Relaxed structures from a DFT study of an ordered monolayer of the thiol C12H10S (R-SH → RS* + ½ H2, R = biphenyl-4-yl) on bare Au(111)

They can include metastable forms, forms that only their symmetry keeps from distorting, and reference structures, such as a clean host or a free molecule. Many lattices were held, and may come from another functional. Learned potentials proposed many of the starting structures, and made any amorphous part.

A slab (24 Au, 24 C, 18 H and 2 S atoms), relaxed in rev-vdW-DF2 with the first 12 atoms held:
68
Lattice="5.7987 5.0219 0 -2.8994 5.0219 0 0 0 36" pbc="T T F"
Au 0 1.674 1
Au -1.45 4.185 1
Au 1.45 4.185 1
Au 4.349 4.185 1
Au 0 6.696 1
Au 2.899 6.696 1
Au 0 3.348 3.367
Au 2.899 3.348 3.367
Au -1.45 5.859 3.367
Au 1.45 5.859 3.367
Au 4.349 5.859 3.367
Au 2.899 8.37 3.367
Au 2.861 5.026 5.745
Au 1.409 7.577 5.697
Au 4.32 7.555 5.736
Au 1.399 2.539 5.751
Au -0.03 5.016 5.767
Au 5.754 5.045 5.866
Au -0.047 6.735 8.043
Au 2.812 6.77 8.012
Au 0.012 1.781 8.225
Au -1.525 4.284 8.235
Au 1.368 4.323 8.226
Au 4.329 4.304 8.243
S -1.25 2.919 10.247
S 2.906 3.645 10.165
H -1.18 5.879 10.762
C -0.684 3.932 11.581
C 3.439 4.591 11.566
C -0.831 5.327 11.64
H 1.782 5.977 11.582
H 2.329 8.421 11.789
C 2.663 5.615 12.118
C 4.593 4.165 12.24
H -0.117 2.17 12.691
C -0.236 3.254 12.726
H 2.223 2.073 12.818
C -0.559 6.009 12.824
C 2.988 6.13 13.369
C 4.913 4.695 13.485
H 2.341 6.904 13.783
C 0.007 3.942 13.908
C -0.156 5.339 13.998
H 2.92 9.354 13.973
C 4.1 5.669 14.102
H 2.694 3.04 14.476
H 0.326 3.361 14.774
C 0.083 6.056 15.274
C 0.001 7.461 15.364
C 4.405 6.193 15.455
H 2.679 7.514 15.581
H -2.497 5.003 15.752
C 3.575 7.144 16.082
C -0.276 0.718 16.183
H 0.454 4.264 16.454
C 0.388 5.352 16.458
C 3.085 3.101 16.579
H 3.013 4.19 16.613
C 3.848 7.615 17.364
C -0.008 1.183 17.469
C 0.59 6.015 17.667
C 0.478 7.404 17.74
H 3.176 8.348 17.815
H 0.871 0.81 17.997
C -0.842 2.126 18.07
H 0.832 5.433 18.561
H 0.627 7.926 18.688
H -0.629 2.493 19.077

A slab (24 Au, 24 C, 18 H and 2 S atoms), relaxed in rev-vdW-DF2 with the first 12 atoms held:
68
Lattice="5.7987 5.0219 0 -2.8994 5.0219 0 0 0 36" pbc="T T F"
Au 0 1.674 1
Au -1.45 4.185 1
Au 1.45 4.185 1
Au 4.349 4.185 1
Au 0 6.696 1
Au 2.899 6.696 1
Au 0 3.348 3.367
Au 2.899 3.348 3.367
Au -1.45 5.859 3.367
Au 1.45 5.859 3.367
Au 4.349 5.859 3.367
Au 2.899 8.37 3.367
Au 2.856 5.05 5.715
Au 1.403 7.571 5.71
Au -1.451 2.542 5.81
Au 1.399 2.537 5.759
Au -0.024 5.018 5.767
Au 5.754 5.039 5.793
Au 4.249 4.24 8.103
Au -0.084 6.733 8.056
Au 2.813 6.778 8.066
Au -1.466 4.182 8.236
Au 1.338 4.314 8.237
Au -0.062 1.736 8.27
S 2.825 3.958 10.198
S -2.475 5.239 10.236
H 2.556 7.038 10.592
C 3.083 5.134 11.503
C -1.6 6.057 11.526
C 2.9 6.523 11.499
H -0.254 2.527 11.642
H 0.139 4.77 11.632
C 0.622 2.102 12.136
C -0.44 5.552 12.13
H 3.035 8.35 12.591
H 3.662 3.444 12.708
C 3.51 4.523 12.693
C 3.158 7.266 12.653
C 1.013 2.555 13.386
C -0.045 6.032 13.379
H 0.428 3.354 13.839
C 3.734 5.265 13.842
H 0.863 5.615 13.82
C 3.572 6.662 13.86
C 2.116 2 14.064
H -2.312 4.378 14.242
H 4.051 4.724 14.734
C -2.063 3.814 15.143
C 3.839 7.432 15.1
C 2.473 2.464 15.425
H 0.774 3.812 15.641
H 1.341 6.239 15.639
C 1.675 3.408 16.104
C 0.692 6.978 16.112
C -1.852 4.52 16.328
H -1.948 5.606 16.329
H 4.28 5.69 16.332
C 4.196 6.777 16.298
C 1.983 3.826 17.396
C 0.995 7.391 17.408
C -1.37 2.462 17.475
C -1.509 3.85 17.504
H 1.334 4.553 17.889
H 1.874 6.979 17.906
C 3.098 3.311 18.059
H -1.085 1.916 18.379
H -1.339 4.41 18.427
H 3.342 3.636 19.073

A slab (24 Au, 24 C, 18 H and 2 S atoms), relaxed in rev-vdW-DF2 with the first 12 atoms held:
68
Lattice="-4.3491 7.5328 0 -4.3491 -2.5109 0 0 0 36" pbc="T T F"
Au -4.349 -0.837 1
Au -1.45 -0.837 1
Au -5.799 1.674 1
Au -2.899 1.674 1
Au -7.248 4.185 1
Au -4.349 4.185 1
Au -2.899 -1.674 3.367
Au -4.349 0.837 3.367
Au -1.45 0.837 3.367
Au -5.799 3.348 3.367
Au -2.899 3.348 3.367
Au -4.349 5.859 3.367
Au -4.355 -2.498 5.73
Au -4.35 2.526 5.729
Au -5.74 0.026 5.778
Au -2.882 -0.039 5.772
Au -5.743 5.043 5.786
Au -2.883 4.983 5.775
Au -2.844 1.659 8.006
Au -7.219 4.178 8.004
Au -5.67 1.533 8.248
Au -4.148 -0.836 8.255
Au -4.119 4.175 8.268
Au -5.687 6.531 8.252
S -1.039 0.584 10.116
S -5.466 3.187 10.093
H -2.686 2.516 11.183
H -5.456 5.554 11.485
C -0.216 -0.008 11.571
C -4.809 2.529 11.611
H -3.534 -0.644 11.925
C -3.46 2.34 11.934
C -4.897 6.268 12.096
C -3.81 -1.619 12.338
H -6.845 2.437 12.327
C -5.794 2.29 12.579
C -3.108 1.951 13.232
C -4.571 5.963 13.416
H -2.05 1.815 13.477
C -3.462 -1.953 13.647
H -4.866 4.992 13.826
C -5.431 1.894 13.858
H -2.892 -1.237 14.243
C -4.084 1.747 14.222
C -8.229 4.37 14.225
H -6.21 1.73 14.603
H -4.655 -0.532 15.612
C -3.76 1.437 15.643
H -5.857 3.93 15.56
C -8.012 4.083 15.67
H -1.425 -0.809 16.138
H -2.888 3.379 16.053
C -4.144 0.217 16.222
C -6.734 3.869 16.207
C -3.149 2.4 16.462
C -4.771 6.531 16.53
C -3.885 -0.051 17.567
C -6.57 3.552 17.558
C -2.91 2.143 17.813
H -5.566 3.36 17.944
C -4.606 6.247 17.887
H -4.177 -1.018 17.986
C -3.267 0.913 18.367
H -2.439 2.914 18.429
C -7.681 3.486 18.402
H -5.483 6.21 18.536
H -3.07 0.707 19.423
H -7.554 3.243 19.46

A slab (28 Au, 24 C, 18 H and 2 S atoms), relaxed in rev-vdW-DF2 with the first 14 atoms held:
72
Lattice="-2.8994 10.0437 0 -4.3491 -2.5109 0 0 0 36" pbc="T T F"
Au -4.349 -0.837 1
Au -1.45 -0.837 1
Au -2.899 1.674 1
Au -4.349 4.185 1
Au -1.45 4.185 1
Au -5.799 6.696 1
Au -2.899 6.696 1
Au -2.899 -1.674 3.367
Au -4.349 0.837 3.367
Au -1.45 0.837 3.367
Au -5.799 3.348 3.367
Au -2.899 3.348 3.367
Au -4.349 5.859 3.367
Au -2.899 8.37 3.367
Au -4.355 2.528 5.747
Au -5.76 5.003 5.721
Au -4.312 7.578 5.747
Au -4.33 -2.499 5.764
Au -2.863 -0.018 5.775
Au -1.39 2.543 5.767
Au -2.898 4.97 5.815
Au -2.827 1.693 8.032
Au -5.665 6.638 8.082
Au -2.826 6.695 8.077
Au -4.124 -0.806 8.203
Au -1.341 4.091 8.263
Au -4.205 4.211 8.313
Au -4.186 9.101 8.279
S -0.714 0.56 10.162
S -5.423 3.135 10.232
H -2.491 2.733 10.61
H -2.503 7.995 11.007
C -6.619 7.628 11.215
C -3.023 2.489 11.535
C -6.33 6.293 11.525
H -3.237 -0.343 11.639
C -4.416 2.583 11.581
C -3.035 -1.39 11.888
C -5.398 5.998 12.516
H -1.22 2.071 12.583
C -2.306 2.116 12.667
H -5.204 4.947 12.733
C -5.071 2.31 12.797
H -1.81 4.907 12.862
C -5.02 8.344 12.89
C -4.74 7.008 13.248
H -1.64 -0.871 13.413
C -2.936 1.835 13.894
C -4.343 1.938 13.923
H -4.579 -1.161 14.071
H -4.247 4.543 14.376
C -3.841 6.681 14.382
H -3.183 8.724 14.736
H -4.901 1.731 14.837
C -3.707 5.361 14.855
C -0.752 1.282 15.027
C -2.146 1.487 15.1
C -3.128 7.686 15.066
C -2.914 5.065 15.963
H -3.269 -1.678 16.063
C -4.348 -1.529 16.161
C -2.338 7.392 16.175
H -2.843 4.03 16.309
C -2.749 1.367 16.368
H -3.824 1.516 16.482
C -2.228 6.078 16.635
H -6.149 5.688 16.679
C -0.618 0.868 17.408
C -1.997 1.061 17.502
H -5.959 3.336 17.507
H -4.379 -1.883 18.297
H -2.499 0.971 18.468

A slab (28 Au, 24 C, 18 H and 2 S atoms), relaxed in rev-vdW-DF2 with the first 14 atoms held:
72
Lattice="-2.8994 10.0437 0 -4.3491 -2.5109 0 0 0 36" pbc="T T F"
Au -4.349 -0.837 1
Au -1.45 -0.837 1
Au -2.899 1.674 1
Au -4.349 4.185 1
Au -1.45 4.185 1
Au -5.799 6.696 1
Au -2.899 6.696 1
Au -2.899 -1.674 3.367
Au -4.349 0.837 3.367
Au -1.45 0.837 3.367
Au -5.799 3.348 3.367
Au -2.899 3.348 3.367
Au -4.349 5.859 3.367
Au -2.899 8.37 3.367
Au -2.9 0.032 5.717
Au -7.187 7.543 5.745
Au -4.338 2.512 5.753
Au -1.477 2.517 5.801
Au -5.842 5.05 5.783
Au -2.855 5.045 5.761
Au -4.348 7.517 5.774
Au -1.401 -0.731 8.04
Au -4.341 4.261 8.028
Au -4.287 -0.823 8.116
Au -1.518 4.217 8.216
Au -2.829 1.673 8.254
Au -5.8 6.756 8.338
Au -2.83 6.754 8.278
S -4.392 1.874 10.181
S -4.266 7.275 10.288
H -5.371 4.523 10.62
H -2.644 -0.336 11.055
C -4.646 0.473 11.226
C -4.887 4.846 11.548
C -3.61 -0.409 11.561
H -2.355 3.545 11.621
C -4.272 6.1 11.61
C -1.533 2.874 11.886
C -3.801 -1.352 12.566
H -5.425 3.062 12.573
C -4.919 4.022 12.668
C -3.699 6.509 12.83
H -5.864 8.035 12.809
C -1.705 1.931 12.894
H -3.226 7.492 12.907
C -0.664 1.06 13.28
H -2.673 1.899 13.397
C -4.355 4.409 13.899
C -3.737 5.676 13.943
H -5.291 1.821 14.044
C -0.82 0.12 14.417
H -6.029 6.894 14.36
H -2.9 0.608 14.823
H -3.273 6.041 14.861
C -6.996 6.854 14.862
C -4.973 2.228 15.005
C -2.034 0.019 15.125
C -4.45 3.535 15.094
H -1.16 2.918 16.019
C -2.778 8.524 15.967
C -5.097 1.414 16.13
C -2.167 -0.822 16.227
H -6.271 5.416 16.29
C -4.046 3.981 16.368
H -3.632 4.983 16.494
H -3.127 -0.875 16.748
C -3.988 8.447 16.66
C -4.693 1.878 17.384
C -4.163 3.165 17.493
H -4.091 7.79 17.527
H -4.787 1.24 18.266
H -3.835 3.543 18.465

A slab (28 Au, 24 C, 18 H and 2 S atoms), relaxed in rev-vdW-DF2 with the first 14 atoms held:
72
Lattice="-7.2484 2.5109 0 -5.7987 -5.0219 0 0 0 36" pbc="T T F"
Au -8.698 -3.348 1
Au -5.799 -3.348 1
Au -10.148 -0.837 1
Au -7.248 -0.837 1
Au -4.349 -0.837 1
Au -1.45 -0.837 1
Au -5.799 1.674 1
Au -7.248 -4.185 3.367
Au -11.598 -1.674 3.367
Au -8.698 -1.674 3.367
Au -5.799 -1.674 3.367
Au -2.899 -1.674 3.367
Au -7.248 0.837 3.367
Au -4.349 0.837 3.367
Au -7.216 -2.537 5.732
Au -8.732 -0.055 5.726
Au -5.784 0.017 5.722
Au -2.872 -0.017 5.708
Au -10.114 -2.563 5.838
Au -4.355 -2.551 5.806
Au -13.01 -2.521 5.776
Au -1.458 -0.917 8.068
Au -7.177 -0.795 8.062
Au -4.309 -0.729 8.113
Au -8.575 -3.38 8.15
Au -10.052 -0.838 8.226
Au -5.667 -3.198 8.272
Au -5.885 1.703 8.284
S -7.144 -3.756 10.227
S -10.503 -2.154 10.269
H -3.343 -1.712 10.539
H -6.723 -0.754 10.457
C -7.228 -1.152 11.347
C -7.497 -2.522 11.449
C -3.781 -2.182 11.426
C -11.185 -1.066 11.477
H -7.351 0.777 12.253
C -7.574 -0.286 12.38
H -4.008 -0.318 12.427
C -4.143 -1.397 12.513
C -8.114 -2.993 12.62
C -11.741 -1.634 12.635
H -8.345 -4.056 12.71
H -11.884 -2.716 12.686
H -1.309 -0.559 13.535
C -8.163 -0.751 13.572
C -4.827 -3.351 13.725
C -8.438 -2.127 13.654
C -4.637 -1.957 13.707
H -5.021 0.753 13.828
H -8.944 -2.531 14.534
C -1.35 -0.982 14.541
H -5.26 -3.836 14.602
C -8.442 0.143 14.715
C -5.035 0.272 14.808
C -4.894 -1.126 14.902
H -7.501 -4.088 15.462
C -1.575 -0.139 15.628
H -11.121 -2.878 15.834
C -5.21 1.061 15.942
C -8.517 -0.365 16.026
C -4.951 -1.699 16.187
H -8.351 -1.429 16.208
H -4.807 -2.774 16.311
C -1.648 -0.659 16.922
C -8.742 0.477 17.113
C -5.258 0.475 17.208
C -5.132 -0.91 17.322
H -1.831 0.002 17.772
H -8.781 0.056 18.121
H -5.403 1.093 18.097
H -5.159 -1.384 18.307

A slab (16 Au, 12 C, 9 H and 1 S atoms), relaxed in rev-vdW-DF2 with the first 8 atoms held:
38
Lattice="5.7987 0 0 2.8994 5.0219 0 0 0 36" pbc="T T F"
Au 2.899 1.674 1
Au 5.799 1.674 1
Au 4.349 4.185 1
Au 7.248 4.185 1
Au 1.45 0.837 3.367
Au 4.349 0.837 3.367
Au 2.899 3.348 3.367
Au 5.799 3.348 3.367
Au 1.486 2.495 5.746
Au 4.399 2.496 5.71
Au 5.841 4.99 5.709
Au 2.908 5.016 5.821
Au 3.064 1.58 8.055
Au 4.504 4.124 8.084
Au 5.935 1.563 8.234
Au 7.469 4.132 8.274
S 6.481 2.959 10.212
H 3.512 3.409 10.876
C 1.857 2.048 11.185
C 3.145 2.542 11.43
H 0.414 0.509 11.679
C 1.416 0.904 11.872
C 3.947 1.933 12.389
H 4.947 2.333 12.569
C 2.23 0.302 12.827
C 3.508 0.816 13.117
H 4.743 4.473 13.394
H 6.805 3.191 13.652
C 4.357 0.222 14.172
C 7.341 3.852 14.338
H 5.034 2.13 14.941
C 5.102 1.044 15.038
C 2.35 3.298 15.332
H 2.419 2.213 15.424
C 5.899 0.491 16.04
C 3.08 4.125 16.188
H 6.453 1.148 16.713
H 3.712 3.69 16.967

A slab (16 Au, 12 C, 9 H and 1 S atoms), relaxed in rev-vdW-DF2 with the first 8 atoms held:
38
Lattice="-2.8994 5.0219 0 -4.3491 -2.5109 0 0 0 36" pbc="T T F"
Au -4.349 -0.837 1
Au -1.45 -0.837 1
Au -5.799 1.674 1
Au -2.899 1.674 1
Au -2.899 -1.674 3.367
Au -4.349 0.837 3.367
Au -1.45 0.837 3.367
Au -2.899 3.348 3.367
Au -4.325 2.473 5.711
Au -4.335 -2.487 5.753
Au -2.9 -0.017 5.772
Au -1.452 2.462 5.789
Au -5.727 1.632 8.077
Au -4.254 4.092 8.074
Au -2.76 1.663 8.222
Au -4.25 -0.988 8.263
S -3.723 0.478 10.184
H -5.71 2.802 10.99
C -2.408 -0.103 11.22
C -5.133 3.561 11.526
H -1.741 1.912 11.646
C -1.634 0.853 11.895
C -4.259 3.184 12.542
H -4.178 2.119 12.767
C -0.76 0.461 12.902
C -3.52 4.132 13.283
H -4.547 -1.269 13.415
H -3.136 1.62 14.339
C -2.667 3.739 14.432
H -3.412 -1.783 14.887
C -2.58 2.399 14.859
C -6.284 2.185 15.169
C -1.796 2.031 15.952
H -1.747 0.978 16.246
C -5.51 1.82 16.268
C -5.43 0.482 16.665
H -4.952 2.587 16.811
H -4.815 0.195 17.522

A slab (16 Au, 12 C, 9 H and 1 S atoms), relaxed in rev-vdW-DF2 with the first 8 atoms held:
38
Lattice="-2.8994 5.0219 0 -4.3491 -2.5109 0 0 0 36" pbc="T T F"
Au -4.349 -0.837 1
Au -1.45 -0.837 1
Au -5.799 1.674 1
Au -2.899 1.674 1
Au -2.899 -1.674 3.367
Au -4.349 0.837 3.367
Au -1.45 0.837 3.367
Au -2.899 3.348 3.367
Au -0.028 0.028 5.712
Au -4.312 2.509 5.74
Au -2.948 0 5.805
Au -1.46 2.507 5.766
Au -5.81 1.781 8.039
Au -1.43 -0.783 8.111
Au -4.29 -0.786 8.247
Au -2.967 1.758 8.24
S -1.441 1.956 10.202
H -6.777 2.345 10.973
C -1.573 0.513 11.218
C -3.369 4.722 11.516
H -3.655 0.91 11.661
C -2.78 0.301 11.902
C -3.456 3.776 12.535
H -2.562 3.189 12.754
C -2.854 -0.653 12.909
C -4.637 3.593 13.285
H -3.806 -0.766 13.429
H -2.625 2.023 14.314
C -4.7 2.658 14.435
C -3.571 1.921 14.846
H -3.889 -1.985 14.92
C -5.882 2.491 15.188
C -3.622 1.052 15.935
H -2.727 0.489 16.215
C -5.932 1.632 16.284
C -4.804 0.899 16.662
H -2.519 4.034 16.838
H -4.847 0.216 17.513
